Relaxed structures from a DFT study of interstitial H in amorphous In-Ga oxide (In:Ga = 3:1)

They can include metastable forms and reference structures, such as a clean host or a free molecule. Learned potentials proposed many of the starting structures, and made any amorphous part.

A periodic cell (Ga18HIn54O108, charge +1), relaxed in HSE06:
181
Lattice="13.2593 0 0 0 13.2593 0 0 0 13.2593" pbc="T T T"
O 9.888 12.405 0.011
O 1.524 7.658 0.107
In 4.697 10.3 0.119
O 2.064 2.316 0.286
Ga 5.394 4.551 0.322
In 4.094 1.349 0.353
In 3.414 7.011 0.544
O 0.183 13.226 0.541
In 8.406 10.705 0.559
O 0.225 4.712 0.785
O 5.348 6.295 0.843
O 11.43 6.866 0.822
In 11.542 11.381 0.843
H 6.212 13.124 0.828
Ga 1.937 4.038 0.913
O 7.218 4.131 0.866
Ga 1.473 11.899 1.065
O 10.134 4.536 1.176
O 8.695 6.767 1.184
In 6.795 7.654 1.268
O 10.181 9.798 1.294
O 3.023 13.102 1.257
O 4.824 3.058 1.36
O 11.624 2.035 1.513
O 0.097 10.607 1.504
O 5.77 0.388 1.556
O 8.595 1.105 1.777
In 6.882 2.289 1.978
Ga 8.43 5.045 2.047
O 4.564 10.514 2.108
In 12.029 5.173 2.289
In 10.35 8.038 2.332
O 7.728 11.294 2.416
In 12.814 0.6 2.452
O 2.61 4.582 2.535
O 3.208 7.398 2.607
In 10.137 2.471 2.844
O 11.163 12.496 2.787
Ga 2.772 0.197 3.046
O 6.213 8.422 3.035
In 5.795 11.894 3.044
O 1.212 12.444 2.974
O 8.4 3.519 3.15
O 0.259 6.381 3.217
In 8.937 12.751 3.178
Ga 2.051 6.157 3.349
In 4.068 3.31 3.503
O 2.542 1.908 3.576
O 10.731 6.342 3.566
In 4.144 8.991 3.568
In 0.134 10.418 3.598
O 11.622 3.715 3.72
O 7.692 5.916 3.726
O 11.686 9.033 3.763
O 6.057 2.415 3.876
O 4.226 12.935 4.018
O 8.846 8.303 4.237
O 2.008 9.58 4.179
O 5.092 4.914 4.345
O 9.864 1.055 4.412
O 12.61 1.088 4.442
Ga 7.015 7.609 4.491
O 7.013 12.855 4.466
In 6.99 4.133 4.841
In 12.425 6.977 4.862
Ga 11.326 12.929 4.871
Ga 12.576 2.876 5.028
In 10.16 9.701 5.014
O 9.62 11.707 4.997
O 2.467 6.084 5.142
O 4.712 10.392 5.054
In 9.334 6.174 5.204
O 12.593 11.551 5.169
O 1.065 3.269 5.327
O 5.184 7.716 5.271
Ga 4.296 6.114 5.449
In 5.864 1.105 5.544
Ga 2.326 1.967 5.631
O 4.149 2.365 5.698
In 3.464 11.939 5.692
O 2.021 0.2 5.928
O 8.831 4.106 5.902
Ga 1.723 9.119 5.929
O 0.018 8.51 5.96
In 9.494 2.073 6.174
O 12.923 5.407 6.233
In 7.82 11.993 6.207
O 7.55 6.818 6.264
O 10.836 7.006 6.339
O 11.457 2.896 6.508
O 7.699 0.843 6.721
In 1.573 4.809 6.722
O 1.935 10.874 6.737
O 11.376 0.056 6.784
O 6.431 3.314 6.819
In 5.188 9.364 6.819
O 7.233 10.072 6.822
In 0.393 12.53 6.797
O 5.062 12.809 6.79
O 3.064 8.5 7.035
O 4.104 5.39 7.129
O 10.408 9.781 7.068
O 2.399 2.923 7.519
In 4.502 3.389 7.608
In 11.447 4.925 7.556
In 11.914 8.423 7.612
Ga 7.141 6.995 8.054
In 10.929 11.678 8.056
O 8.797 11.994 8.13
In 7.938 3.779 8.207
O 9.563 2.045 8.28
O 5.524 7.915 8.341
O 12.966 11.304 8.343
In 11.727 1.627 8.381
O 9.579 4.987 8.442
In 3.469 6.939 8.44
O 0.399 0.745 8.486
O 1.677 5.855 8.522
In 8.55 9.851 8.492
O 4.429 10.566 8.52
Ga 4.697 12.422 8.53
O 0.414 8.721 8.646
In 2.115 9.987 8.666
In 8.116 0.676 8.918
O 12.229 3.573 8.986
O 6.866 5.443 9.035
O 11.682 6.724 9.031
O 8.488 7.81 9.11
In 2.207 1.623 9.212
O 3.098 12.964 9.198
O 4.331 2.526 9.515
O 10.416 10.23 9.641
O 6.039 13.235 9.576
In 0.414 7.012 9.719
O 7.242 2.517 9.806
O 11.286 13.116 9.754
In 9.812 6.234 10.014
O 2.967 8.474 9.955
O 4.134 5.805 10.07
O 7.026 10.029 10.065
In 13.229 12.279 10.188
In 4.995 9.083 10.26
O 1.597 10.819 10.514
Ga 5.569 1.647 10.621
O 1.675 3.023 10.639
Ga 5.888 5.811 10.57
In 13.005 3.914 10.794
O 8.443 13.052 10.82
In 2.842 4.608 10.989
O 6.23 7.513 11.115
In 6.707 11.833 11.051
O 1.29 0.262 11.244
O 0.921 5.621 11.209
In 10.172 11.962 11.157
In 11.227 9.231 11.348
In 3.014 12.281 11.268
In 7.973 8.562 11.378
O 4.777 10.99 11.396
O 13.033 8.21 11.458
O 4.228 0.705 11.698
O 8.774 5.322 11.669
O 9.935 7.576 11.667
In 7.765 3.497 11.802
O 5.817 4.424 11.77
O 9.198 10.155 11.92
O 12.024 11.134 11.894
O 12.592 2.273 11.982
O 11.496 5.031 11.991
In 1.835 9.187 11.957
O 6.572 1.78 12.307
O 9.382 2.316 12.304
O 3.919 8.606 12.537
Ga 0.759 1.344 12.63
In 8.375 0.612 12.91
In 13.141 6.52 12.886
Ga 10.03 6.028 12.989
O 2.48 10.985 13.037
In 11.077 3.11 13.077
O 3.235 4.924 13.056
O 6.985 12.172 13.059
O 6.87 9.266 13.256

A periodic cell (Ga18HIn54O108, charge +1), relaxed in r2SCAN:
181
Lattice="13.2593 0 0 0 13.2593 0 0 0 13.2593" pbc="T T T"
O 1.6 7.745 0.129
In 4.909 10.467 0.058
O 9.758 12.429 0.145
In 4.377 1.318 0.327
O 2.118 2.362 0.292
Ga 5.391 4.565 0.374
O 0.243 0.024 0.545
In 3.501 7.098 0.538
In 8.469 10.621 0.486
O 0.253 4.752 0.733
O 11.471 6.808 0.811
Ga 1.969 4.066 0.931
O 7.238 4.136 0.915
O 5.393 6.309 0.888
In 11.576 11.449 0.874
Ga 1.546 11.96 1.047
O 10.298 9.731 1.109
O 10.149 4.481 1.176
O 8.769 6.745 1.243
O 3.15 13.135 1.224
In 6.862 7.634 1.329
O 4.804 3.119 1.421
O 6.001 0.546 1.521
O 11.714 2.076 1.527
O 0.158 10.646 1.457
O 8.677 1.162 1.862
In 6.926 2.353 2.119
Ga 8.458 5.037 2.101
O 4.636 10.588 2.067
In 12.07 5.146 2.272
In 10.42 8.023 2.29
O 7.826 11.286 2.345
In 12.925 0.666 2.493
O 2.574 4.644 2.569
O 3.234 7.467 2.602
In 5.882 12.095 2.81
O 11.251 12.515 2.792
In 10.186 2.479 2.851
Ga 2.871 0.249 2.998
O 1.309 12.465 2.965
O 6.229 8.47 3.056
O 0.236 6.462 3.181
In 8.982 12.768 3.169
O 8.457 3.557 3.252
Ga 2.033 6.255 3.326
In 4.035 3.352 3.507
In 4.165 9.076 3.539
O 2.514 1.923 3.563
O 10.749 6.341 3.576
In 0.163 10.462 3.559
O 11.64 3.739 3.745
O 7.657 5.94 3.74
O 11.711 9.064 3.703
O 6.053 2.497 3.971
O 4.303 12.986 4.01
O 8.851 8.293 4.236
O 1.966 9.578 4.231
O 9.93 1.066 4.441
O 5.047 4.968 4.356
O 7.052 12.875 4.412
O 12.669 1.114 4.505
Ga 7 7.642 4.525
In 6.944 4.206 4.935
In 12.422 6.966 4.899
In 10.161 9.764 4.898
Ga 11.352 12.964 4.888
O 9.625 11.762 4.993
Ga 12.596 2.941 5.074
O 2.394 6.222 5.138
O 4.65 10.376 5.096
In 9.324 6.188 5.195
O 12.602 11.554 5.164
O 1.106 3.31 5.29
O 5.174 7.732 5.295
Ga 4.222 6.169 5.43
In 5.831 1.077 5.511
Ga 2.305 1.969 5.625
In 3.43 11.933 5.636
O 4.117 2.368 5.711
O 2.025 0.203 5.946
O 8.809 4.134 5.989
Ga 1.623 9.109 5.981
O 12.886 5.293 6.147
O 13.174 8.484 6.082
In 9.441 2.087 6.17
In 7.765 11.959 6.186
O 7.519 6.791 6.284
O 10.808 6.91 6.428
O 11.432 2.865 6.521
O 7.69 0.8 6.727
In 1.571 4.838 6.722
O 5.08 12.762 6.747
In 5.17 9.339 6.831
O 7.218 10.011 6.76
O 1.864 10.891 6.77
In 0.38 12.537 6.793
O 11.416 13.247 6.833
O 6.408 3.289 6.859
O 10.302 9.816 6.933
O 3.972 5.359 7.084
O 3.004 8.519 7.087
O 2.331 2.914 7.55
In 4.461 3.378 7.612
In 11.433 4.93 7.562
In 11.685 8.407 7.745
Ga 7.112 6.933 8.087
In 10.811 11.632 8.074
In 7.935 3.76 8.244
O 8.712 11.904 8.217
O 9.544 2.006 8.297
In 11.706 1.628 8.371
In 3.461 6.914 8.445
O 5.483 7.87 8.366
In 8.543 9.705 8.418
O 12.884 11.276 8.424
O 0.354 0.653 8.541
O 1.592 5.977 8.478
O 4.431 10.561 8.497
Ga 4.668 12.428 8.487
O 9.603 4.914 8.561
H 13.128 10.265 8.578
O 0.322 8.952 8.674
In 2.296 10.021 8.683
In 8.07 0.66 8.933
O 12.276 3.555 8.965
O 6.769 5.366 9.011
O 11.746 6.668 9.081
O 8.494 7.694 9.123
O 3.055 12.947 9.136
In 2.169 1.624 9.255
O 10.646 9.747 9.367
O 4.275 2.538 9.521
O 6.008 13.232 9.527
In 0.456 7.172 9.744
O 11.203 13.069 9.745
O 7.203 2.497 9.846
O 2.897 8.435 10.016
O 7.009 9.885 9.997
O 4.105 5.777 10.077
In 9.95 6.09 10.167
In 13.193 12.352 10.281
In 4.976 8.964 10.377
O 1.562 10.862 10.485
Ga 5.518 1.634 10.585
Ga 5.867 5.731 10.588
O 1.625 3.04 10.689
In 12.964 3.968 10.811
In 6.727 11.72 10.9
O 8.314 13.107 10.904
In 2.823 4.604 11.062
O 6.236 7.416 11.141
O 1.303 0.338 11.233
O 0.901 5.688 11.212
O 4.745 10.979 11.25
In 3.011 12.304 11.243
In 8.021 8.465 11.319
In 10.126 12.229 11.338
In 11.197 9.298 11.356
O 13.043 8.304 11.509
O 4.163 0.731 11.635
O 9.948 7.567 11.733
O 9.237 10.259 11.691
O 5.772 4.373 11.813
O 8.685 5.313 11.754
In 7.732 3.442 11.863
O 11.346 4.983 11.872
O 11.98 11.272 11.887
O 12.549 2.253 11.956
In 1.872 9.273 11.989
O 6.402 1.779 12.329
O 9.227 2.127 12.421
O 4.041 8.713 12.543
Ga 0.805 1.441 12.634
In 13.215 6.606 12.917
In 10.966 2.982 13.048
Ga 10.012 5.989 13.038
O 2.529 11.053 13.009
O 6.799 11.853 12.976
O 3.254 5.001 13.094
In 7.954 0.494 13.152
O 7.046 9.125 13.198

A periodic cell (Ga18HIn54O108, charge +1), relaxed in HSE06:
181
Lattice="13.2593 0 0 0 13.2593 0 0 0 13.2593" pbc="T T T"
O 1.598 7.754 0.095
In 4.927 10.449 0.053
O 9.765 12.416 0.121
In 4.375 1.323 0.332
O 2.108 2.39 0.276
Ga 5.424 4.576 0.378
O 0.246 0.042 0.539
In 3.49 7.107 0.543
In 8.462 10.626 0.481
O 0.254 4.791 0.753
O 11.468 6.82 0.807
Ga 1.965 4.088 0.922
O 7.239 4.132 0.943
O 5.386 6.322 0.874
In 11.548 11.407 0.871
Ga 1.536 11.982 1.045
O 10.263 9.726 1.139
O 10.16 4.498 1.177
O 3.14 13.164 1.232
O 8.76 6.741 1.257
In 6.863 7.633 1.321
O 4.801 3.134 1.4
O 5.978 0.569 1.532
O 11.675 2.057 1.527
O 0.137 10.677 1.474
O 8.666 1.147 1.862
In 6.937 2.347 2.123
Ga 8.468 5.03 2.109
O 4.673 10.576 2.056
In 12.07 5.162 2.28
In 10.426 8.018 2.297
O 7.818 11.311 2.325
In 12.877 0.632 2.468
O 2.584 4.65 2.56
O 3.216 7.479 2.601
In 5.881 12.112 2.784
O 11.221 12.5 2.777
In 10.19 2.469 2.872
Ga 2.862 0.261 3.006
O 1.299 12.493 2.951
O 6.221 8.427 3.057
O 8.471 3.543 3.244
O 0.24 6.447 3.216
In 8.98 12.761 3.167
Ga 2.038 6.247 3.339
In 4.06 3.372 3.479
In 4.176 9.069 3.529
O 2.58 1.938 3.6
O 10.758 6.352 3.586
In 0.148 10.457 3.56
O 11.661 3.734 3.729
O 11.688 9.088 3.697
O 7.667 5.916 3.763
O 6.059 2.493 3.971
O 4.291 12.952 4.001
O 1.933 9.577 4.235
O 8.841 8.286 4.25
O 5.055 4.947 4.383
O 7.04 12.85 4.41
O 9.914 1.059 4.453
O 12.637 1.108 4.464
Ga 6.996 7.616 4.531
In 6.954 4.188 4.946
In 12.428 6.935 4.925
In 10.145 9.753 4.9
Ga 11.348 12.957 4.89
O 9.619 11.75 4.985
Ga 12.598 2.916 5.061
O 2.411 6.181 5.142
O 4.593 10.341 5.108
In 9.321 6.194 5.201
O 12.617 11.57 5.151
O 1.098 3.282 5.324
O 5.179 7.717 5.304
In 5.813 1.032 5.481
Ga 4.232 6.153 5.453
Ga 2.336 1.969 5.638
In 3.419 11.927 5.637
O 4.155 2.326 5.762
O 2.019 0.2 5.931
O 8.826 4.132 5.975
Ga 1.611 9.116 5.985
O 13.165 8.472 6.079
In 9.433 2.097 6.171
O 12.901 5.298 6.196
In 7.782 11.97 6.183
O 7.529 6.8 6.295
O 10.811 6.888 6.427
O 11.435 2.853 6.51
O 7.665 0.807 6.718
In 1.578 4.825 6.742
O 5.054 12.744 6.746
In 5.163 9.34 6.83
O 7.2 10.045 6.776
O 1.862 10.891 6.783
In 0.386 12.535 6.792
O 11.437 13.226 6.833
O 6.426 3.363 6.882
O 10.309 9.811 6.927
O 3.975 5.357 7.107
O 2.985 8.514 7.095
O 2.352 2.923 7.551
In 4.481 3.374 7.616
In 11.428 4.909 7.568
In 11.68 8.399 7.731
Ga 7.112 6.947 8.092
In 10.824 11.625 8.075
O 8.735 11.914 8.193
O 9.554 1.978 8.277
In 7.933 3.779 8.261
In 11.713 1.614 8.352
O 5.479 7.88 8.358
In 8.537 9.725 8.411
O 12.893 11.276 8.425
O 0.361 0.657 8.532
O 1.599 5.983 8.493
In 3.461 6.917 8.455
O 4.423 10.559 8.502
Ga 4.664 12.426 8.488
O 9.61 4.901 8.575
H 13.127 10.274 8.57
O 0.311 8.943 8.669
In 2.293 10.004 8.683
In 8.073 0.659 8.921
O 12.251 3.535 8.972
O 6.795 5.395 9.043
O 11.725 6.673 9.073
O 8.486 7.727 9.115
In 2.179 1.634 9.246
O 3.069 12.964 9.159
O 10.637 9.762 9.355
O 4.3 2.497 9.493
O 6.017 13.221 9.523
In 0.425 7.165 9.728
O 7.225 2.495 9.837
O 11.222 13.047 9.75
O 2.926 8.449 10.019
O 7.02 9.914 10.001
O 4.103 5.767 10.079
In 9.95 6.076 10.178
In 4.988 8.997 10.35
In 13.202 12.345 10.282
O 1.575 10.861 10.479
Ga 5.523 1.617 10.582
O 1.629 3.073 10.646
Ga 5.861 5.754 10.598
In 12.951 3.956 10.803
In 6.727 11.738 10.908
O 8.335 13.094 10.88
In 2.773 4.659 11.064
O 6.229 7.45 11.122
O 1.295 0.339 11.233
O 0.855 5.69 11.203
In 3.012 12.313 11.248
In 8.02 8.479 11.307
In 11.195 9.284 11.322
O 4.754 10.982 11.266
In 10.131 12.198 11.324
O 13.029 8.294 11.492
O 4.181 0.72 11.654
O 9.936 7.562 11.717
O 9.249 10.241 11.699
In 7.737 3.436 11.842
O 5.805 4.399 11.825
O 8.694 5.299 11.758
O 11.338 4.974 11.867
O 11.972 11.246 11.883
O 12.56 2.286 11.985
In 1.896 9.284 11.982
O 6.427 1.774 12.311
O 9.229 2.145 12.43
Ga 0.808 1.445 12.636
O 4.032 8.721 12.562
In 13.209 6.623 12.913
Ga 10.013 5.985 13.04
O 2.512 11.073 13.006
O 6.821 11.871 12.97
In 7.988 0.502 13.134
In 10.962 2.991 13.059
O 3.222 5.037 13.08
O 7.051 9.127 13.202

A periodic cell (Ga18HIn54O108, charge +1), relaxed in r2SCAN:
181
Lattice="13.2593 0 0 0 13.2593 0 0 0 13.2593" pbc="T T T"
O 1.611 7.737 0.116
In 4.907 10.473 0.062
O 9.76 12.424 0.151
In 4.386 1.311 0.327
O 2.118 2.353 0.291
Ga 5.39 4.557 0.377
O 0.244 0.014 0.549
In 3.51 7.092 0.541
In 8.475 10.616 0.484
O 0.26 4.746 0.741
O 11.479 6.805 0.811
Ga 1.973 4.054 0.941
O 7.24 4.127 0.91
O 5.4 6.302 0.89
In 11.586 11.445 0.871
Ga 1.549 11.949 1.049
O 10.307 9.723 1.101
O 10.154 4.478 1.172
O 8.774 6.739 1.241
O 3.152 13.13 1.218
In 6.867 7.631 1.327
O 4.808 3.111 1.428
O 6.008 0.538 1.523
O 11.718 2.075 1.532
O 0.164 10.636 1.462
O 8.681 1.16 1.863
In 6.928 2.347 2.122
Ga 8.459 5.031 2.094
O 4.64 10.588 2.073
In 12.074 5.142 2.276
In 10.426 8.02 2.289
O 7.834 11.28 2.347
In 12.929 0.661 2.495
O 2.577 4.638 2.578
O 3.236 7.465 2.601
In 5.891 12.09 2.821
O 11.261 12.506 2.789
In 10.19 2.477 2.856
Ga 2.876 0.246 2.991
O 1.317 12.457 2.966
O 6.228 8.466 3.053
O 8.459 3.556 3.248
O 0.239 6.461 3.182
In 8.994 12.764 3.165
Ga 2.036 6.253 3.329
In 4.035 3.344 3.518
In 4.162 9.075 3.541
O 2.508 1.916 3.561
O 10.752 6.34 3.573
In 0.163 10.469 3.566
O 7.654 5.935 3.735
O 11.717 9.056 3.714
O 11.637 3.743 3.75
O 6.055 2.495 3.975
O 4.307 12.989 4.006
O 8.85 8.288 4.229
O 1.953 9.556 4.236
O 9.933 1.063 4.44
O 5.046 4.963 4.366
O 7.061 12.876 4.419
O 12.668 1.121 4.499
Ga 7 7.637 4.52
In 6.946 4.203 4.935
In 12.425 6.97 4.899
In 10.155 9.762 4.892
Ga 11.363 12.969 4.902
O 9.634 11.76 4.987
Ga 12.598 2.943 5.075
O 2.396 6.226 5.14
O 4.646 10.38 5.094
In 9.322 6.176 5.185
O 12.606 11.557 5.175
O 1.11 3.31 5.293
O 5.175 7.733 5.293
Ga 4.223 6.17 5.436
In 5.844 1.083 5.522
Ga 2.297 1.959 5.625
In 3.43 11.946 5.634
O 4.109 2.364 5.708
O 2.009 0.198 5.963
O 8.809 4.124 5.988
Ga 1.622 9.106 5.991
O 12.887 5.292 6.144
O 13.173 8.467 6.117
In 9.452 2.075 6.176
In 7.795 11.961 6.191
O 7.518 6.784 6.278
O 10.801 6.896 6.421
O 11.435 2.87 6.524
O 7.703 0.792 6.74
In 1.571 4.843 6.722
O 5.072 12.782 6.746
O 11.392 0.005 6.835
In 5.183 9.342 6.824
O 7.226 10.019 6.761
O 1.884 10.885 6.767
In 0.377 12.508 6.84
O 6.407 3.271 6.857
O 10.286 9.814 6.928
O 3.966 5.364 7.091
O 3.01 8.529 7.095
O 2.333 2.93 7.557
In 4.459 3.38 7.608
In 11.429 4.921 7.554
In 11.645 8.392 7.733
Ga 7.116 6.928 8.084
In 10.855 11.617 8.086
In 7.937 3.752 8.244
O 8.745 11.897 8.23
O 9.542 2.022 8.304
In 11.705 1.63 8.378
O 5.49 7.871 8.364
In 8.549 9.707 8.421
O 12.894 11.27 8.434
O 0.359 0.686 8.545
O 1.574 6.029 8.454
In 3.464 6.924 8.451
O 4.47 10.574 8.49
Ga 4.683 12.443 8.486
O 9.598 4.924 8.553
O 0.341 8.95 8.678
In 2.356 10.067 8.678
H 13.221 9.918 8.757
In 8.093 0.653 8.945
O 12.27 3.563 8.973
O 6.763 5.359 9.003
O 11.75 6.67 9.071
O 8.496 7.691 9.119
O 3.057 12.933 9.133
In 2.175 1.621 9.25
O 10.669 9.692 9.361
O 4.279 2.534 9.521
O 6.02 13.234 9.53
In 0.44 7.14 9.768
O 11.195 13.091 9.758
O 7.208 2.495 9.852
O 2.915 8.45 10.007
O 7.015 9.88 10.001
O 4.097 5.773 10.081
In 9.957 6.08 10.17
In 13.197 12.34 10.244
In 4.993 8.958 10.384
O 1.581 10.843 10.485
Ga 5.525 1.632 10.585
Ga 5.865 5.723 10.582
O 1.633 3.025 10.695
In 12.973 3.951 10.817
In 6.731 11.715 10.903
O 8.314 13.103 10.916
In 2.847 4.573 11.079
O 6.245 7.403 11.14
O 1.297 0.318 11.233
O 0.918 5.664 11.223
O 4.748 10.976 11.249
In 3.011 12.302 11.249
In 8.029 8.458 11.316
In 10.137 12.239 11.346
In 11.196 9.294 11.368
O 13.049 8.289 11.496
O 4.165 0.729 11.632
O 9.953 7.559 11.736
O 9.242 10.261 11.681
O 5.766 4.366 11.811
O 8.692 5.304 11.754
In 7.733 3.437 11.867
O 11.358 4.987 11.868
O 11.984 11.262 11.887
O 12.552 2.245 11.964
In 1.896 9.263 11.979
O 6.402 1.775 12.333
O 9.228 2.12 12.422
O 4.056 8.708 12.547
Ga 0.808 1.425 12.633
In 13.223 6.595 12.922
Ga 10.019 5.984 13.039
O 2.538 11.044 13.013
O 6.798 11.844 12.98
In 10.967 2.974 13.053
O 3.263 4.989 13.107
In 7.954 0.488 13.157
O 7.061 9.117 13.193

A periodic cell (Ga18HIn54O108, charge +1), relaxed in HSE06:
181
Lattice="13.2593 0 0 0 13.2593 0 0 0 13.2593" pbc="T T T"
O 1.617 7.75 0.076
In 4.871 10.494 0.06
O 9.758 12.407 0.129
In 4.391 1.319 0.329
O 2.11 2.384 0.274
Ga 5.418 4.568 0.382
O 0.253 0.032 0.545
In 3.506 7.107 0.547
In 8.466 10.615 0.475
O 0.265 4.789 0.763
O 11.479 6.815 0.807
Ga 1.971 4.077 0.936
O 7.24 4.122 0.937
O 5.396 6.315 0.879
In 11.557 11.4 0.867
Ga 1.541 11.971 1.048
O 10.274 9.717 1.13
O 10.167 4.491 1.172
O 3.152 13.156 1.222
O 8.769 6.731 1.258
In 6.871 7.632 1.315
O 4.805 3.124 1.41
O 5.994 0.558 1.53
O 11.68 2.053 1.531
O 0.147 10.667 1.476
O 8.673 1.145 1.864
In 6.942 2.341 2.127
Ga 8.469 5.023 2.102
O 4.675 10.578 2.069
In 12.075 5.158 2.284
In 10.432 8.015 2.296
O 7.829 11.304 2.325
In 12.883 0.625 2.471
O 2.588 4.645 2.573
O 3.217 7.479 2.6
In 5.896 12.105 2.798
O 11.234 12.489 2.77
In 10.196 2.466 2.877
Ga 2.872 0.258 2.995
O 1.312 12.484 2.951
O 6.221 8.422 3.05
O 8.474 3.542 3.241
O 0.243 6.447 3.218
In 8.998 12.756 3.159
Ga 2.041 6.247 3.343
In 4.06 3.361 3.496
In 4.176 9.066 3.535
O 2.57 1.93 3.592
O 10.762 6.35 3.584
In 0.149 10.466 3.567
O 11.659 3.737 3.734
O 11.696 9.078 3.709
O 7.665 5.911 3.756
O 6.065 2.491 3.975
O 4.298 12.958 3.997
O 8.841 8.281 4.24
O 1.916 9.552 4.243
O 5.054 4.944 4.395
O 7.052 12.852 4.417
O 9.918 1.056 4.452
O 12.637 1.115 4.459
Ga 6.997 7.611 4.523
In 6.956 4.186 4.948
In 12.43 6.942 4.926
In 10.14 9.752 4.891
Ga 11.359 12.965 4.909
O 9.631 11.749 4.976
Ga 12.6 2.918 5.063
O 2.413 6.188 5.146
O 4.59 10.348 5.107
In 9.318 6.183 5.189
O 12.622 11.575 5.162
O 1.1 3.285 5.323
O 5.178 7.722 5.3
In 5.827 1.041 5.491
Ga 4.234 6.157 5.459
Ga 2.325 1.961 5.632
In 3.419 11.942 5.634
O 4.144 2.332 5.747
O 2.003 0.198 5.95
O 8.825 4.123 5.973
Ga 1.605 9.114 6
O 13.159 8.455 6.123
In 9.441 2.085 6.176
O 12.899 5.297 6.193
In 7.816 11.973 6.186
O 7.526 6.793 6.287
O 10.801 6.874 6.419
O 11.435 2.859 6.513
O 7.681 0.795 6.731
In 1.577 4.835 6.739
O 5.043 12.773 6.742
In 5.175 9.345 6.824
O 7.207 10.057 6.775
O 1.883 10.887 6.778
In 0.384 12.507 6.842
O 11.411 13.247 6.837
O 6.426 3.337 6.879
O 10.285 9.809 6.92
O 3.973 5.366 7.115
O 2.99 8.526 7.107
O 2.354 2.943 7.552
In 4.479 3.378 7.606
In 11.42 4.897 7.558
In 11.627 8.381 7.722
Ga 7.115 6.942 8.089
In 10.873 11.606 8.088
O 8.771 11.904 8.209
O 9.545 1.999 8.285
In 7.934 3.767 8.263
In 11.707 1.616 8.361
O 5.485 7.882 8.355
In 8.539 9.728 8.41
O 12.905 11.279 8.438
O 0.365 0.699 8.536
O 1.583 6.034 8.473
In 3.464 6.93 8.463
O 4.461 10.58 8.488
Ga 4.679 12.447 8.484
O 9.601 4.915 8.567
O 0.337 8.938 8.674
In 2.362 10.06 8.678
H 13.225 9.886 8.773
In 8.095 0.649 8.935
O 12.235 3.543 8.984
O 6.783 5.385 9.029
O 11.73 6.67 9.063
O 8.486 7.728 9.107
O 3.067 12.954 9.148
In 2.184 1.638 9.234
O 10.673 9.693 9.342
O 4.304 2.49 9.483
O 6.028 13.223 9.526
O 7.227 2.491 9.848
In 0.405 7.125 9.756
O 11.209 13.073 9.765
O 2.949 8.47 10.013
O 7.022 9.907 10.007
O 4.092 5.766 10.086
In 9.97 6.048 10.191
In 13.203 12.34 10.239
In 5.009 8.986 10.369
O 1.596 10.844 10.48
Ga 5.53 1.618 10.579
Ga 5.857 5.74 10.591
O 1.639 3.06 10.651
In 12.958 3.937 10.812
In 6.726 11.729 10.913
O 8.329 13.088 10.897
In 2.793 4.633 11.087
O 6.241 7.43 11.118
O 1.286 0.319 11.234
O 0.87 5.665 11.219
In 3.007 12.32 11.243
In 8.034 8.464 11.299
In 11.195 9.28 11.333
O 4.746 10.986 11.258
In 10.138 12.211 11.334
O 13.035 8.277 11.477
O 4.179 0.725 11.647
O 9.947 7.549 11.717
O 9.259 10.244 11.678
O 5.795 4.388 11.824
O 8.698 5.288 11.763
In 7.735 3.43 11.855
O 11.342 4.972 11.858
O 11.973 11.237 11.886
O 12.563 2.277 11.996
In 1.925 9.275 11.963
O 6.42 1.767 12.318
O 9.224 2.132 12.435
Ga 0.811 1.43 12.637
O 4.058 8.723 12.569
In 13.223 6.617 12.924
Ga 10.019 5.979 13.044
O 2.534 11.064 13.013
O 6.805 11.854 12.976
In 7.976 0.49 13.146
In 10.958 2.975 13.063
O 3.236 5.026 13.097
O 7.099 9.099 13.187
